Relaxed structures from a DFT study of a stack of SiO2 on Ge(001)

They can include metastable forms and reference structures, such as a clean host or a free molecule. Learned potentials proposed many of the starting structures, and made any amorphous part.

A periodic cell (Ge96H4O71Si30), relaxed in r2SCAN:
201
Lattice="11.3532 0 0 0 11.3532 0 -0.0758 -0.4005 28.642" pbc="T T T"
O 11.339 5.694 0.37
O 5.645 11.214 0.371
Ge 9.827 10.113 0.64
Ge 6.935 6.861 0.805
Ge 10.272 4.375 0.884
Ge 3.647 3.69 1.05
Ge 4.509 10.042 1.047
Ge 6.697 1.114 1.052
Ge 2.003 1.844 1.102
Ge 1.138 6.79 1.153
Ge 8.432 5.462 2.162
Ge 11.171 8.577 2.157
Ge 0.054 2.737 2.297
Ge 5.652 8.332 2.317
Ge 8.44 11.272 2.278
Ge 5.462 2.726 2.367
Ge 2.708 5.463 2.436
Ge 2.858 11.291 2.372
Ge 9.819 7.02 3.586
Ge 1.332 9.838 3.649
Ge 9.899 1.326 3.663
Ge 7.025 4.11 3.665
Ge 4.19 6.938 3.715
Ge 7.095 9.773 3.721
Ge 4.224 1.268 3.883
Ge 1.321 4.111 3.885
Ge 8.457 2.716 5.098
Ge 5.638 5.54 5.12
Ge 11.222 5.617 5.115
Ge 2.746 8.393 5.082
Ge 8.478 8.361 5.138
Ge 11.298 11.247 5.106
Ge 2.775 2.69 5.245
Ge 5.67 11.178 5.182
Ge 9.836 4.17 6.533
Ge 1.337 6.989 6.543
Ge 7.034 6.964 6.549
Ge 4.174 9.782 6.539
Ge 9.896 9.804 6.537
Ge 1.332 1.277 6.593
Ge 7.075 1.285 6.56
Ge 4.224 4.137 6.578
Ge 11.272 2.746 7.945
Ge 5.6 8.37 7.947
Ge 5.638 2.702 7.98
Ge 2.774 5.56 7.956
Ge 8.436 5.556 7.984
Ge 11.297 8.403 7.988
Ge 2.766 11.208 7.974
Ge 8.479 11.215 7.966
Ge 4.197 1.273 9.383
Ge 9.88 1.314 9.359
Ge 1.36 4.132 9.382
Ge 7.042 4.13 9.407
Ge 4.196 6.967 9.382
Ge 9.865 6.971 9.405
Ge 1.355 9.818 9.417
Ge 7.019 9.795 9.359
Ge 11.284 -0.073 10.797
Ge 2.776 2.69 10.801
Ge 8.466 2.693 10.794
Ge 5.607 5.545 10.805
Ge 11.302 5.547 10.81
Ge 2.798 8.397 10.793
Ge 8.425 8.402 10.805
Ge 5.611 11.2 10.796
Ge 7.047 1.258 12.194
Ge 4.211 4.099 12.211
Ge 9.898 4.083 12.215
Ge 1.385 6.993 12.193
Ge 7.004 6.981 12.236
Ge 4.194 9.801 12.248
Ge 9.822 9.887 12.184
Ge 1.355 1.296 12.264
Ge 11.298 8.501 13.502
Ge 5.651 2.653 13.606
Ge 2.803 5.538 13.59
Ge 8.45 5.512 13.561
Ge 2.751 -0.159 13.678
Ge 8.408 -0.112 13.705
Ge 11.294 2.694 13.716
Ge 5.576 8.383 13.704
Ge 9.922 6.995 14.807
Ge 4.186 1.279 15.042
Ge 7.082 4.07 15.001
Ge 1.341 4.224 15.067
Ge 4.138 6.956 15.11
Ge 1.343 9.764 15.115
Ge 6.977 9.796 15.148
Ge 9.848 1.277 15.167
Ge 0.374 6.189 16.206
Ge 3.047 3.016 16.301
Ge 5.491 5.31 16.337
Ge 8.699 8.466 16.27
Ge 8.794 3.071 16.437
Ge 2.232 7.858 16.36
Ge 5.534 -0.105 16.535
Ge 11.016 10.918 16.513
H 9.873 4.14 16.596
O 9.969 9.538 16.84
O 4.225 4.205 16.903
O 6.636 0.998 17.373
O 2.44 2.336 17.832
O 6.473 5.69 17.78
O 10.851 6.059 17.759
O 8.271 7.667 17.777
H 2.522 8.189 17.821
O 4.591 10.443 17.831
O 8.374 2.723 18.133
O 5.697 8.097 18.125
O 11.292 -0.001 18.22
Si 6.935 7.091 18.458
Si 7.042 1.947 18.622
O 1.265 4.517 18.726
Si 5.166 9.391 18.93
O 5.873 2.987 18.986
Si 2.209 3.276 19.124
Si 0.142 5.588 19.163
O 8.947 10.599 19.334
Si 10.551 10.741 19.532
O 3.559 3.927 19.693
O 6.407 10.005 19.736
O 0.817 6.871 19.889
O 11.062 9.251 19.888
O 7.275 1.111 19.978
O 4.052 8.896 19.974
Si 5.076 3.744 20.146
O 10.389 4.898 20.101
O 7.261 7.027 20.063
Si 7.633 10.911 20.214
O 1.576 2.416 20.338
O 5.599 5.221 20.454
O 10.848 0.369 20.783
Si 0.497 8.188 20.775
O 9.547 2.625 21.215
Si 6.878 5.88 21.153
Si 9.571 4.24 21.319
O 8.065 4.796 21.273
O 1.859 8.885 21.314
Si 3.398 8.402 21.359
O 3.371 6.776 21.475
O 5.145 2.982 21.576
O 1.67 4.554 21.836
O 7.871 10.642 21.782
Si 10.441 1.452 21.902
Si 1.612 2.907 21.886
O 11.058 7.68 22.103
Si 2.669 5.695 22.469
O 0.363 2.176 22.58
O 4.187 9.079 22.601
O 2.893 2.428 22.73
O 10.305 4.613 22.719
O 6.474 6.379 22.652
Si 4.259 3.273 22.903
O 9.666 0.682 23.097
O 3.87 4.835 23.148
Si 8.18 0.066 23.167
O 7.167 1.305 23.39
O 1.768 6.582 23.483
O 4.856 0.141 23.566
Si 0.363 7.405 23.565
Si 4.346 10.004 23.921
O 8.323 5.348 24.142
Si 5.793 1.275 24.233
O 5.088 2.722 24.155
Si 9.91 5.151 24.186
Si 7.052 6.316 24.176
O 0.617 8.842 24.245
O 7.962 10.369 24.373
O 10.681 6.544 24.451
O 7.53 7.804 24.554
O 2.903 10.177 24.609
O 5.485 9.384 24.905
Si 7.086 9.241 25.128
Si 1.625 9.496 25.309
O 10.223 4.134 25.408
O 6.123 5.723 25.387
O 6.094 1.006 25.808
O 8.298 2.442 26.063
O 0.798 10.574 26.202
O 2.198 8.313 26.257
Si 9.203 3.687 26.587
H 9.643 7.923 26.633
O 7.495 9.28 26.705
Si 6.88 2.053 26.763
Si 6.534 4.979 26.791
O 6.012 3.439 26.854
O 8.166 4.914 26.935
Si 8.647 8.505 27.558
Si 2.442 8.352 27.847
Si 0.809 10.857 27.802
O 9.947 3.235 27.941
O 1.677 0.84 28.073
O 5.934 5.758 28.089
O 7.22 1.462 28.213
O 3.947 8.813 28.195
H 3.924 3.643 28.257
O 2.084 6.911 28.444
O 1.457 9.505 28.48
O 10.743 -0.32 28.553
O 8.059 7.411 28.572

A periodic cell (Ge96H4O71Si30), relaxed in HSE06:
201
Lattice="11.3532 0 0 0 11.3532 0 -0.0758 -0.4005 28.642" pbc="T T T"
O 11.321 5.704 0.39
O 5.634 11.211 0.387
Ge 9.839 10.11 0.637
Ge 6.929 6.866 0.806
Ge 10.269 4.379 0.893
Ge 6.69 1.109 1.048
Ge 2 1.843 1.105
Ge 3.646 3.685 1.054
Ge 1.135 6.791 1.144
Ge 4.507 10.037 1.057
Ge 8.428 5.467 2.163
Ge 11.174 8.576 2.159
Ge 0.052 2.737 2.3
Ge 5.649 8.327 2.328
Ge 8.439 11.268 2.269
Ge 5.459 2.72 2.372
Ge 2.705 5.464 2.43
Ge 2.853 11.287 2.373
Ge 9.816 7.022 3.586
Ge 9.892 1.325 3.659
Ge 7.02 4.111 3.663
Ge 4.183 6.935 3.719
Ge 1.327 9.838 3.653
Ge 7.096 9.772 3.72
Ge 4.218 1.265 3.885
Ge 1.319 4.113 3.884
Ge 8.451 2.715 5.094
Ge 5.631 5.536 5.119
Ge 11.217 5.618 5.113
Ge 2.739 8.391 5.084
Ge 8.475 8.36 5.138
Ge 11.29 11.246 5.104
Ge 2.77 2.69 5.243
Ge 5.667 11.174 5.18
Ge 9.831 4.167 6.529
Ge 1.331 6.987 6.542
Ge 7.029 6.961 6.546
Ge 4.169 9.779 6.537
Ge 9.891 9.803 6.537
Ge 1.325 1.275 6.59
Ge 7.069 1.284 6.557
Ge 4.219 4.134 6.577
Ge 11.264 2.742 7.941
Ge 5.593 8.365 7.944
Ge 5.631 2.698 7.978
Ge 2.767 5.556 7.953
Ge 8.429 5.552 7.98
Ge 11.29 8.4 7.986
Ge 2.759 11.203 7.969
Ge 8.471 11.212 7.963
Ge 4.189 1.268 9.378
Ge 9.873 1.31 9.356
Ge 1.352 4.127 9.378
Ge 7.035 4.126 9.405
Ge 4.189 6.962 9.379
Ge 9.857 6.967 9.4
Ge 1.347 9.815 9.414
Ge 7.01 9.792 9.355
Ge 11.275 -0.079 10.794
Ge 2.767 2.684 10.795
Ge 8.457 2.687 10.791
Ge 5.598 5.54 10.802
Ge 11.293 5.541 10.804
Ge 2.788 8.39 10.788
Ge 8.416 8.398 10.797
Ge 5.601 11.195 10.793
Ge 7.038 1.252 12.191
Ge 4.201 4.09 12.205
Ge 9.89 4.078 12.209
Ge 1.376 6.984 12.187
Ge 6.995 6.978 12.229
Ge 4.181 9.795 12.244
Ge 9.812 9.88 12.179
Ge 1.347 1.291 12.259
Ge 11.287 8.489 13.494
Ge 5.637 2.644 13.603
Ge 2.791 5.528 13.582
Ge 8.441 5.508 13.552
Ge 2.737 -0.168 13.675
Ge 8.398 -0.12 13.698
Ge 11.284 2.687 13.709
Ge 5.564 8.378 13.694
Ge 9.914 6.985 14.803
Ge 4.172 1.267 15.041
Ge 7.072 4.068 14.988
Ge 1.331 4.213 15.061
Ge 4.129 6.946 15.095
Ge 1.326 9.753 15.105
Ge 6.963 9.79 15.14
Ge 9.842 1.268 15.156
Ge 0.367 6.176 16.202
Ge 3.033 3.004 16.302
Ge 5.478 5.304 16.327
Ge 2.224 7.847 16.342
Ge 8.683 8.457 16.258
Ge 8.786 3.065 16.415
Ge 5.528 -0.108 16.537
Ge 11 10.904 16.505
H 9.87 4.134 16.56
O 9.926 9.551 16.823
O 4.221 4.188 16.865
O 6.619 1.005 17.366
O 8.249 7.637 17.747
O 2.433 2.345 17.84
O 6.435 5.69 17.777
O 10.865 6.044 17.761
H 2.519 8.178 17.803
O 4.6 10.44 17.835
O 8.362 2.723 18.106
O 5.696 8.099 18.135
O 11.292 -0.023 18.205
Si 6.922 7.08 18.452
Si 7.043 1.945 18.613
O 1.256 4.505 18.755
Si 5.172 9.394 18.938
O 5.88 2.978 19.003
Si 2.227 3.283 19.135
Si 0.146 5.592 19.172
O 8.962 10.585 19.348
Si 10.563 10.743 19.531
O 3.58 3.965 19.652
O 6.418 10.008 19.733
O 0.818 6.881 19.885
O 11.081 9.263 19.909
O 7.299 1.104 19.959
O 4.064 8.903 19.987
Si 5.075 3.743 20.149
O 10.396 4.919 20.121
O 7.262 7.012 20.052
Si 7.645 10.908 20.21
O 1.65 2.413 20.366
O 5.62 5.201 20.485
O 10.863 0.396 20.758
Si 0.513 8.191 20.783
O 9.561 2.641 21.22
Si 6.895 5.881 21.162
Si 9.586 4.253 21.337
O 8.085 4.809 21.294
O 1.874 8.885 21.316
Si 3.413 8.409 21.37
O 3.386 6.786 21.499
O 5.089 2.965 21.567
O 1.7 4.554 21.849
O 7.871 10.646 21.779
Si 10.453 1.461 21.89
Si 1.635 2.91 21.91
O 11.083 7.682 22.113
Si 2.687 5.699 22.486
O 0.371 2.181 22.572
O 4.196 9.095 22.608
O 10.317 4.616 22.738
O 6.499 6.394 22.655
O 2.883 2.44 22.802
Si 4.257 3.277 22.921
O 9.679 0.678 23.075
Si 8.194 0.065 23.16
O 3.887 4.841 23.165
O 7.186 1.302 23.393
O 1.781 6.578 23.497
O 4.865 0.158 23.568
Si 0.383 7.407 23.575
Si 4.36 10.022 23.923
O 5.122 2.734 24.148
Si 5.811 1.282 24.231
Si 9.923 5.161 24.2
O 8.34 5.368 24.154
Si 7.066 6.329 24.181
O 0.64 8.845 24.25
O 7.984 10.369 24.364
O 10.701 6.55 24.461
O 7.534 7.815 24.561
O 2.919 10.193 24.612
O 5.503 9.407 24.902
Si 7.101 9.255 25.126
Si 1.644 9.509 25.31
O 10.226 4.146 25.424
O 6.137 5.732 25.389
O 6.104 1.019 25.805
O 8.303 2.451 26.077
O 0.812 10.584 26.198
O 2.222 8.331 26.255
Si 9.204 3.695 26.598
H 9.625 7.892 26.645
O 7.516 9.303 26.698
Si 6.88 2.065 26.765
O 6.014 3.449 26.849
Si 6.538 4.985 26.791
O 8.166 4.919 26.942
Si 8.645 8.51 27.561
Si 2.443 8.354 27.846
Si 0.817 10.863 27.796
O 9.94 3.245 27.953
O 1.673 0.848 28.078
O 5.941 5.755 28.092
O 7.198 1.473 28.216
O 3.945 8.789 28.223
H 3.924 3.636 28.258
O 2.055 6.916 28.424
O 10.75 -0.33 28.543
O 1.469 9.516 28.473
O 8.026 7.455 28.593
